Monoclinic ZrTaFe7 from first principles

This crystal was modelled from Zr2Fe7 (C2/m; itself a constructed crystal) by making a 1 + 1 superlattice of Zr and Hf (001) planes, then replacing Hf by Ta.

Structure relaxed by PBEsol in the program GPAW. Also run on that structure: r2SCAN (VASP) and SCAN+rVV10 (VASP). Relaxed separately: the machine-learned potential MACE-MPA-0.

Computing times, on virtual CPUs of a shared Intel Xeon server
Method | k-points | One run
PBEsol (GPAW) | 7×7×5 | 4.4 min on 8 CPUs
r2SCAN (VASP) | 7×7×5 | not given
SCAN+rVV10 (VASP) | 7×7×5 | not given
MACE-MPA-0 | n/a | under 1 s on 1 CPU
PBEsol+DMFT (w2dynamics) | 8×8×6 | not given
One run is the wall time to compute the 9-atom cell from scratch, at fixed geometry with those k-points, plus any analysis of its bands, orbitals and charges, which differs between methods. DMFT's k-points and times are for primitive cells, which can have fewer atoms, and one run covers its bands and all the iterations of its loop.

The relaxed crystal lies within 0.1 Å of the higher symmetry Fmm2. In a test of crystals so near a higher symmetry, about one in twenty had stopped over 1 meV per atom short of its minimum. SCAN+rVV10 is the meta-GGA SCAN with nonlocal correlation for dispersion forces. The density of states is a broadened average over interpolated bands, and can be 20% or more from the value at the Fermi level itself. The spins were started parallel, and another order may lie lower.

The crystal is monoclinic (Cm). Its primitive cell in extended XYZ format, in Å:
9
Lattice="2.2887 -3.9675 0.2924 -2.4686 -4.0679 0.1462 -0.9439 1.6363 -6.0636" pbc="T T T"
Fe 0.001 -0.001 -0.019
Fe -0.09 -4.018 0.208
Fe -1.234 -2.035 0.062
Fe 0.085 -2.904 -3.721
Fe -1.206 -3.49 -1.874
Fe -1.132 -0.804 -2.02
Fe 0.003 -5.596 -3.575
Ta 1.196 -2.074 -1.46
Zr 0.15 -0.259 -4.329

Property | Method and value
Formation energy (eV/atom) | PBEsol gives −0.168, MACE-MPA-0 gives −0.129
Spin moment per atom (μB) | PBEsol gives 1.30, r2SCAN gives 1.58, SCAN+rVV10 gives 1.57
Volume per atom (Å³) | PBEsol gives 12.62, MACE-MPA-0 gives 13.30
Bulk modulus (GPa) | MACE-MPA-0 gives 171
Density of states at E_F (states/eV per atom) | PBEsol gives 1.02, r2SCAN gives 0.60, SCAN+rVV10 gives 0.64

It has no band gap in PBEsol, and the states at the Fermi level are mainly Fe d. Dynamical mean-field theory (PBEsol+DMFT in w2dynamics; U = 6.6 eV and J = 0.82 eV on Fe d) describes the paramagnet at 600 K. Such results depend on U and J. The paramagnet is a metal whose quasiparticles are damped, so its mass enhancement is rough. It has a mass enhancement of 2.4 and unscreened d moments of up to 1.3 μB.

At 0 K, MACE-MPA-0 finds no imaginary vibration in a supercell of 72 atoms.